Relaxed structures from a DFT study of Al on Ge's site at the 30° Shockley partial in Ge (Fd-3m)

They can include metastable forms and reference structures, such as a clean host or a free molecule. Learned potentials proposed many of the starting structures, and made any amorphous part.

The defect in the dipole's cell (AlGe575, charge -1), relaxed in r2SCAN:
576
Lattice="21.4749 -19.7064 0.976 20.3655 19.7064 -0.8394 0 0 16.0607" pbc="T T T"
Ge 12.515 9.418 -0.336
Ge 28.771 10.252 -0.281
Ge 17.224 6.145 -0.163
Ge 26.493 6.962 -0.191
Ge 26.471 9.412 -0.199
Ge 14.853 10.239 -0.214
Ge 14.876 12.71 -0.194
Ge 21.942 2.859 -0.055
Ge 17.279 3.687 -0.095
Ge 24.245 3.685 -0.083
Ge 24.188 6.139 -0.137
Ge 19.546 6.959 -0.135
Ge 19.525 9.418 -0.149
Ge 21.845 10.234 -0.145
Ge 21.852 12.693 -0.113
Ge 17.219 13.517 -0.121
Ge 24.168 13.514 -0.142
Ge 24.206 15.971 -0.074
Ge 17.291 15.978 -0.037
Ge 19.628 16.807 -0.015
Ge 19.746 -0.417 0.085
Ge 15.2 0.403 0.072
Ge 22.045 0.404 0.061
Ge 12.935 -0.43 0.152
Ge 12.97 -2.902 0.285
Ge 26.878 -2.865 0.266
Ge 29.334 -6.939 0.418
Ge 10.748 -6.304 0.459
Ge 31.67 -6.079 0.515
Ge 10.741 -3.897 0.458
Ge 31.652 -3.577 0.455
Ge 8.41 -7.023 0.584
Ge 6.143 -2.896 0.703
Ge 34.037 -2.838 0.871
Ge 6.203 -0.41 0.879
Ge 3.947 0.429 0.978
Ge 41.296 -0.425 1.115
Ge 39.012 0.417 1.175
Ge 4.233 2.888 1.204
Ge 34.265 -0.389 1.346
Ge 6.603 3.69 1.282
Ge 6.649 6.158 1.368
Ge 34.562 3.767 1.496
Ge 34.584 6.206 1.54
Ge 8.998 6.944 1.579
Ge 11.349 10.274 1.639
Ge 32.256 2.997 1.715
Ge 13.713 6.134 1.748
Ge 29.957 7.01 1.671
Ge 29.943 9.448 1.695
Ge 9.6 -0.654 1.793
Ge 11.435 2.81 1.753
Ge 13.756 3.669 1.832
Ge 27.664 6.157 1.806
Ge 16.041 6.96 1.828
Ge 16.028 9.425 1.807
Ge 25.314 10.228 1.819
Ge 25.314 12.677 1.845
Ge 18.458 2.862 1.937
Ge 25.417 2.866 1.926
Ge 20.77 3.68 1.941
Ge 27.709 3.705 1.859
Ge 20.713 6.137 1.883
Ge 23.026 6.955 1.871
Ge 23.002 9.41 1.859
Ge 18.358 10.238 1.857
Ge 18.374 12.7 1.889
Ge 20.701 13.517 1.905
Ge 30.089 -0.395 2.012
Ge 25.552 0.41 2.015
Ge 20.758 15.977 1.983
Ge 23.079 16.807 1.96
Ge 16.287 -0.422 2.132
Ge 23.252 -0.417 2.059
Ge 11.749 0.382 2.133
Ge 18.586 0.407 2.09
Ge 18.765 -16.817 2.195
Ge 21.088 -15.986 2.173
Ge 21.14 -13.527 2.248
Ge 21.064 -3.69 2.21
Ge 16.42 -2.878 2.223
Ge 23.374 -2.872 2.214
Ge 16.525 -12.688 2.306
Ge 23.466 -12.706 2.263
Ge 16.526 -10.238 2.332
Ge 23.484 -10.244 2.295
Ge 18.837 -9.42 2.292
Ge 25.813 -9.429 2.342
Ge 18.814 -6.965 2.278
Ge 25.802 -6.964 2.32
Ge 14.173 -6.167 2.346
Ge 21.127 -6.146 2.266
Ge 14.128 -3.713 2.291
Ge 28.086 -3.675 2.316
Ge 28.132 -6.143 2.4
Ge 9.583 -3.011 2.433
Ge 30.411 -2.823 2.4
Ge 32.241 0.639 2.354
Ge 30.494 -10.274 2.508
Ge 11.896 -9.462 2.456
Ge 11.882 -7.023 2.48
Ge 32.84 -6.944 2.564
Ge 7.256 -6.218 2.612
Ge 7.279 -3.779 2.655
Ge 35.191 -6.161 2.782
Ge 7.579 0.376 2.802
Ge 35.233 -3.693 2.867
Ge 37.607 -2.898 2.95
Ge 2.832 -0.426 2.98
Ge 0.548 0.417 3.042
Ge 37.893 -0.438 3.175
Ge 35.634 0.396 3.273
Ge 7.802 2.825 3.271
Ge 35.697 2.882 3.449
Ge 10.177 6.083 3.623
Ge 33.429 7.01 3.567
Ge 10.173 3.585 3.685
Ge 31.098 3.883 3.69
Ge 31.091 6.289 3.691
Ge 12.512 6.941 3.725
Ge 12.514 9.427 3.679
Ge 28.789 10.236 3.734
Ge 26.503 6.971 3.821
Ge 26.477 9.421 3.816
Ge 14.852 10.244 3.803
Ge 14.869 12.717 3.832
Ge 14.951 2.85 3.883
Ge 28.867 2.89 3.863
Ge 17.272 3.679 3.923
Ge 24.252 3.684 3.93
Ge 17.218 6.139 3.854
Ge 24.198 6.14 3.876
Ge 19.541 6.956 3.882
Ge 19.525 9.415 3.866
Ge 21.845 10.235 3.87
Ge 21.86 12.694 3.899
Ge 17.212 13.519 3.901
Ge 24.179 13.514 3.871
Ge 24.23 15.973 3.935
Ge 28.906 0.418 3.992
Ge 21.949 2.862 3.959
Ge 17.264 15.982 3.986
Ge 19.605 16.807 4.004
Ge 19.793 -0.414 4.087
Ge 26.639 -0.414 4.076
Ge 15.075 0.399 4.12
Ge 22.091 0.408 4.063
Ge 22.22 -16.817 4.173
Ge 17.633 -15.982 4.227
Ge 24.56 -15.986 4.196
Ge 17.591 -3.697 4.232
Ge 24.559 -3.694 4.243
Ge 19.891 -2.87 4.204
Ge 12.767 -0.457 4.231
Ge 17.671 -13.525 4.294
Ge 24.621 -13.524 4.275
Ge 19.987 -12.702 4.265
Ge 26.961 -12.712 4.341
Ge 19.995 -10.244 4.296
Ge 15.367 -9.423 4.35
Ge 22.314 -9.425 4.299
Ge 15.345 -6.974 4.341
Ge 22.294 -6.967 4.284
Ge 17.651 -6.151 4.287
Ge 24.617 -6.153 4.312
Ge 12.971 -2.905 4.308
Ge 26.875 -2.864 4.283
Ge 13.068 -10.266 4.432
Ge 26.988 -10.241 4.365
Ge 29.336 -6.943 4.438
Ge 29.328 -9.427 4.488
Ge 10.7 -6.174 4.484
Ge 31.676 -6.092 4.537
Ge 10.684 -3.711 4.491
Ge 31.682 -3.597 4.473
Ge 8.407 -7.023 4.601
Ge 6.188 -2.925 4.708
Ge 6.402 -0.458 4.824
Ge 34.074 -2.86 4.881
Ge 4.101 0.408 4.942
Ge 32.308 0.634 4.922
Ge 41.227 -0.426 5.174
Ge 38.939 0.413 5.249
Ge 4.256 2.878 5.207
Ge 34.447 -0.425 5.257
Ge 6.617 3.681 5.277
Ge 6.659 6.152 5.372
Ge 34.584 3.773 5.479
Ge 34.591 6.21 5.549
Ge 32.289 2.986 5.598
Ge 9.004 6.942 5.589
Ge 29.953 7.015 5.739
Ge 29.942 9.451 5.738
Ge 11.347 10.276 5.658
Ge 11.404 2.792 5.782
Ge 13.739 3.649 5.85
Ge 13.703 6.12 5.764
Ge 27.658 6.16 5.825
Ge 16.034 6.951 5.844
Ge 16.026 9.418 5.821
Ge 25.312 10.225 5.835
Ge 30.26 -0.368 5.923
Ge 18.463 2.863 5.95
Ge 25.411 2.867 5.948
Ge 27.702 3.708 5.865
Ge 20.715 6.138 5.895
Ge 23.028 6.955 5.883
Ge 23.001 9.409 5.873
Ge 18.358 10.232 5.87
Ge 18.378 12.694 5.901
Ge 25.308 12.674 5.867
Ge 20.706 13.516 5.915
Ge 20.774 3.682 5.954
Ge 20.765 15.975 5.986
Ge 23.09 16.808 5.963
Ge 16.325 -0.423 6.098
Ge 23.223 -0.418 6.106
Ge 18.614 0.408 6.072
Ge 25.513 0.411 6.08
Ge 18.752 -16.819 6.219
Ge 21.078 -15.985 6.196
Ge 21.062 -3.691 6.223
Ge 16.425 -2.879 6.231
Ge 23.37 -2.873 6.227
Ge 21.134 -13.525 6.267
Ge 16.531 -12.685 6.315
Ge 23.461 -12.701 6.282
Ge 16.527 -10.236 6.347
Ge 23.483 -10.239 6.311
Ge 18.838 -9.419 6.309
Ge 18.812 -6.965 6.298
Ge 25.809 -6.956 6.337
Ge 21.124 -6.147 6.285
Ge 14.134 -3.716 6.312
Ge 28.102 -3.657 6.328
Ge 11.574 0.356 6.256
Ge 11.896 -9.465 6.443
Ge 25.815 -9.422 6.361
Ge 11.886 -7.029 6.442
Ge 14.178 -6.169 6.354
Ge 28.142 -6.13 6.416
Ge 30.441 -2.804 6.396
Ge 30.495 -10.277 6.526
Ge 32.832 -6.941 6.599
Ge 7.248 -6.224 6.633
Ge 9.55 -3 6.583
Ge 7.256 -3.788 6.705
Ge 35.181 -6.157 6.812
Ge 35.216 -3.686 6.918
Ge 2.901 -0.424 6.935
Ge 7.392 0.413 6.927
Ge 37.581 -2.888 6.98
Ge 0.614 0.417 7.009
Ge 37.739 -0.418 7.243
Ge 9.529 -0.648 7.258
Ge 7.765 2.846 7.305
Ge 35.434 0.443 7.364
Ge 35.653 2.911 7.475
Ge 10.167 6.085 7.643
Ge 33.432 7.01 7.58
Ge 10.154 3.591 7.707
Ge 31.156 3.696 7.692
Ge 31.139 6.159 7.697
Ge 12.508 6.933 7.738
Ge 12.517 9.414 7.689
Ge 28.771 10.252 7.75
Ge 26.494 6.962 7.84
Ge 26.471 9.412 7.832
Ge 14.853 10.239 7.816
Ge 14.875 12.71 7.848
Ge 29.069 0.456 7.945
Ge 14.965 2.852 7.895
Ge 28.864 2.898 7.867
Ge 17.279 3.687 7.936
Ge 24.245 3.685 7.948
Ge 17.224 6.145 7.868
Ge 24.188 6.139 7.893
Ge 19.546 6.959 7.896
Ge 19.525 9.418 7.883
Ge 21.845 10.234 7.886
Ge 21.852 12.693 7.917
Ge 17.218 13.517 7.908
Ge 24.168 13.514 7.889
Ge 21.942 2.86 7.976
Ge 17.288 15.979 7.986
Ge 24.206 15.971 7.956
Ge 19.625 16.807 8.008
Ge 19.746 -0.417 8.116
Ge 26.763 -0.411 8.056
Ge 15.2 0.403 8.102
Ge 22.045 0.404 8.092
Ge 22.235 -16.817 8.18
Ge 17.612 -15.985 8.248
Ge 24.573 -15.988 8.2
Ge 17.586 -3.694 8.249
Ge 19.888 -2.872 8.221
Ge 12.935 -0.431 8.183
Ge 17.661 -13.526 8.312
Ge 24.628 -13.527 8.282
Ge 19.979 -12.704 8.283
Ge 19.995 -10.245 8.312
Ge 22.315 -9.424 8.316
Ge 22.301 -6.964 8.299
Ge 17.64 -6.15 8.305
Ge 24.624 -6.147 8.328
Ge 24.562 -3.687 8.251
Ge 12.97 -2.902 8.317
Ge 26.88 -2.866 8.294
Ge 26.968 -12.72 8.35
Ge 13.051 -10.249 8.448
Ge 26.991 -10.247 8.379
Ge 15.361 -9.43 8.366
Ge 15.335 -6.979 8.359
Ge 29.327 -9.427 8.503
Ge 29.332 -6.942 8.46
Ge 10.748 -6.304 8.49
Ge 10.742 -3.897 8.49
Ge 31.64 -3.577 8.504
Ge 8.41 -7.023 8.615
Ge 31.667 -6.081 8.569
Ge 6.143 -2.896 8.733
Ge 34.029 -2.845 8.931
Ge 6.203 -0.41 8.909
Ge 3.947 0.428 9.008
Ge 41.294 -0.426 9.142
Ge 39.01 0.416 9.205
Ge 4.233 2.886 9.234
Ge 6.602 3.688 9.312
Ge 34.259 -0.393 9.388
Ge 6.649 6.155 9.398
Ge 34.56 3.766 9.527
Ge 34.583 6.205 9.569
Ge 8.997 6.942 9.609
Ge 29.958 7.008 9.702
Ge 29.943 9.447 9.725
Ge 11.353 10.261 9.662
Ge 9.6 -0.654 9.825
Ge 11.435 2.81 9.783
Ge 32.257 2.989 9.75
Ge 13.712 6.135 9.777
Ge 27.666 6.153 9.835
Ge 16.027 9.425 9.839
Ge 25.313 10.227 9.85
Ge 13.755 3.67 9.861
Ge 27.711 3.7 9.89
Ge 20.713 6.137 9.913
Ge 16.04 6.96 9.858
Ge 23.026 6.955 9.902
Ge 23.002 9.41 9.89
Ge 18.357 10.239 9.886
Ge 18.372 12.701 9.92
Ge 25.313 12.677 9.876
Ge 20.7 13.518 9.935
Ge 30.079 -0.396 10.028
Ge 25.555 0.408 10.047
Ge 18.459 2.862 9.968
Ge 25.418 2.864 9.955
Ge 20.771 3.68 9.972
Ge 20.754 15.977 10.01
Ge 23.077 16.806 9.989
Ge 23.255 -0.418 10.088
Ge 18.587 0.407 10.121
Ge 18.764 -16.817 10.224
Ge 21.086 -15.986 10.203
Ge 21.07 -3.69 10.238
Ge 23.382 -2.873 10.242
Ge 16.287 -0.421 10.164
Ge 11.749 0.383 10.163
Ge 21.139 -13.527 10.278
Ge 16.525 -12.689 10.337
Ge 23.465 -12.707 10.294
Ge 23.484 -10.244 10.325
Ge 18.837 -9.42 10.322
Ge 18.815 -6.965 10.309
Ge 21.128 -6.146 10.298
Ge 14.129 -3.712 10.322
Ge 28.093 -3.665 10.33
Ge 16.422 -2.877 10.255
Ge 16.526 -10.239 10.362
Ge 25.813 -9.428 10.374
Ge 25.809 -6.962 10.353
Ge 14.173 -6.167 10.376
Ge 28.136 -6.136 10.441
Ge 30.399 -2.8 10.447
Ge 32.232 0.632 10.394
Ge 30.495 -10.278 10.542
Ge 11.896 -9.462 10.487
Ge 11.882 -7.024 10.51
Ge 9.582 -3.011 10.464
Ge 32.835 -6.967 10.616
Ge 7.255 -6.218 10.642
Ge 7.278 -3.779 10.686
Ge 35.182 -6.157 10.817
Ge 7.578 0.375 10.832
Ge 35.244 -3.685 10.934
Ge 37.612 -2.899 10.973
Ge 2.83 -0.427 11.009
Ge 0.546 0.415 11.071
Ge 37.893 -0.439 11.205
Ge 35.638 0.404 11.306
Ge 7.801 2.824 11.301
Ge 35.699 2.886 11.478
Ge 33.429 7.009 11.597
Ge 10.172 3.585 11.716
Ge 31.099 3.88 11.723
Ge 10.176 6.082 11.654
Ge 31.092 6.286 11.722
Ge 12.513 9.423 11.71
Ge 12.512 6.939 11.756
Ge 26.477 9.418 11.846
Ge 14.85 10.245 11.833
Ge 28.789 10.235 11.764
Ge 14.95 2.853 11.914
Ge 28.869 2.885 11.895
Ge 17.217 6.14 11.884
Ge 24.199 6.138 11.906
Ge 19.54 6.957 11.912
Ge 26.505 6.967 11.852
Ge 19.523 9.417 11.896
Ge 21.844 10.235 11.9
Ge 14.867 12.717 11.862
Ge 21.859 12.695 11.93
Ge 17.209 13.521 11.931
Ge 24.178 13.514 11.901
Ge 28.913 0.415 12.025
Ge 21.951 2.861 11.989
Ge 17.272 3.679 11.953
Ge 24.254 3.682 11.961
Ge 17.267 15.983 12.015
Ge 24.227 15.973 11.966
Ge 19.606 16.806 12.034
Ge 19.796 -0.414 12.117
Ge 26.646 -0.418 12.107
Ge 22.095 0.406 12.094
Ge 22.218 -16.819 12.203
Ge 24.558 -15.989 12.226
Ge 19.897 -2.87 12.234
Ge 15.075 0.401 12.151
Ge 17.634 -15.98 12.257
Ge 17.672 -13.523 12.324
Ge 24.619 -13.528 12.305
Ge 19.987 -12.702 12.295
Ge 19.996 -10.243 12.326
Ge 22.315 -9.425 12.329
Ge 22.297 -6.966 12.315
Ge 17.652 -6.15 12.317
Ge 24.619 -6.152 12.343
Ge 17.595 -3.696 12.262
Ge 24.567 -3.693 12.273
Ge 12.971 -2.904 12.339
Ge 26.884 -2.868 12.31
Ge 12.767 -0.456 12.262
Ge 26.957 -12.717 12.371
Ge 26.986 -10.249 12.395
Ge 15.367 -9.423 12.38
Ge 15.346 -6.974 12.371
Ge 13.069 -10.267 12.462
Ge 29.32 -9.432 12.518
Ge 29.358 -6.955 12.469
Ge 10.7 -6.175 12.515
Ge 10.684 -3.712 12.522
Al 31.698 -3.588 12.487
Ge 8.407 -7.024 12.631
Ge 31.679 -6.079 12.566
Ge 6.185 -2.925 12.739
Ge 34.067 -2.847 12.937
Ge 6.4 -0.459 12.854
Ge 4.098 0.407 12.972
Ge 32.314 0.618 12.967
Ge 41.227 -0.427 13.205
Ge 4.255 2.877 13.237
Ge 34.468 -0.425 13.29
Ge 38.94 0.412 13.279
Ge 6.616 3.68 13.307
Ge 6.658 6.15 13.402
Ge 34.583 3.772 13.509
Ge 32.289 2.976 13.628
Ge 34.591 6.209 13.579
Ge 9.003 6.942 13.62
Ge 11.351 10.27 13.694
Ge 11.403 2.792 13.813
Ge 13.701 6.123 13.797
Ge 29.953 7.014 13.768
Ge 29.943 9.451 13.768
Ge 13.738 3.652 13.882
Ge 27.705 3.704 13.898
Ge 20.715 6.138 13.925
Ge 27.66 6.157 13.857
Ge 16.033 6.952 13.875
Ge 23.028 6.954 13.912
Ge 16.025 9.418 13.851
Ge 23 9.408 13.903
Ge 18.357 10.233 13.901
Ge 25.312 10.224 13.865
Ge 18.378 12.695 13.93
Ge 25.307 12.673 13.897
Ge 20.705 13.516 13.946
Ge 30.257 -0.387 13.962
Ge 18.464 2.863 13.98
Ge 25.414 2.865 13.979
Ge 20.774 3.681 13.984
Ge 20.763 15.976 14.018
Ge 23.088 16.808 13.995
Ge 16.325 -0.422 14.128
Ge 23.227 -0.419 14.137
Ge 18.615 0.408 14.102
Ge 25.518 0.409 14.11
Ge 18.753 -16.819 14.249
Ge 21.078 -15.985 14.226
Ge 21.134 -13.525 14.297
Ge 16.531 -12.685 14.346
Ge 23.46 -12.701 14.312
Ge 23.484 -10.239 14.341
Ge 18.839 -9.419 14.339
Ge 18.813 -6.965 14.328
Ge 21.125 -6.147 14.315
Ge 14.135 -3.716 14.342
Ge 21.066 -3.691 14.255
Ge 16.426 -2.878 14.261
Ge 23.377 -2.874 14.259
Ge 11.574 0.357 14.286
Ge 16.528 -10.236 14.377
Ge 25.815 -9.422 14.389
Ge 25.816 -6.955 14.365
Ge 14.179 -6.169 14.384
Ge 28.147 -6.124 14.435
Ge 28.105 -3.647 14.371
Ge 30.437 -2.821 14.413
Ge 11.897 -9.466 14.474
Ge 11.887 -7.029 14.473
Ge 30.496 -10.278 14.553
Ge 32.829 -6.957 14.604
Ge 9.549 -3 14.613
Ge 7.248 -6.224 14.663
Ge 7.255 -3.788 14.734
Ge 35.174 -6.152 14.838
Ge 35.243 -3.677 14.927
Ge 37.597 -2.89 15.019
Ge 2.9 -0.424 14.966
Ge 0.614 0.416 15.04
Ge 7.392 0.413 14.957
Ge 9.529 -0.648 15.288
Ge 37.744 -0.417 15.276
Ge 7.765 2.846 15.335
Ge 35.444 0.455 15.387
Ge 35.657 2.918 15.506
Ge 33.432 7.01 15.61
Ge 10.154 3.591 15.738
Ge 31.155 3.697 15.717
Ge 10.168 6.086 15.673
Ge 31.139 6.159 15.727
Ge 12.508 6.937 15.775
Ge 14.965 2.852 15.926
Ge 28.864 2.895 15.906
Ge 29.073 0.451 15.974
Ge 26.766 -0.411 16.09
Ge 22.235 -16.817 16.21
Ge 24.573 -15.988 16.23
Ge 17.615 -15.982 16.278
Ge 17.663 -13.524 16.342
Ge 24.628 -13.526 16.312
Ge 19.981 -12.703 16.313
Ge 19.996 -10.244 16.342
Ge 22.316 -9.424 16.346
Ge 22.302 -6.964 16.329
Ge 17.64 -6.15 16.334
Ge 17.586 -3.694 16.279
Ge 24.56 -3.686 16.292
Ge 19.888 -2.872 16.25
Ge 26.968 -12.719 16.38
Ge 26.991 -10.246 16.407
Ge 15.361 -9.43 16.396
Ge 15.335 -6.979 16.39
Ge 24.624 -6.147 16.354
Ge 13.051 -10.249 16.478
Ge 29.328 -9.425 16.529
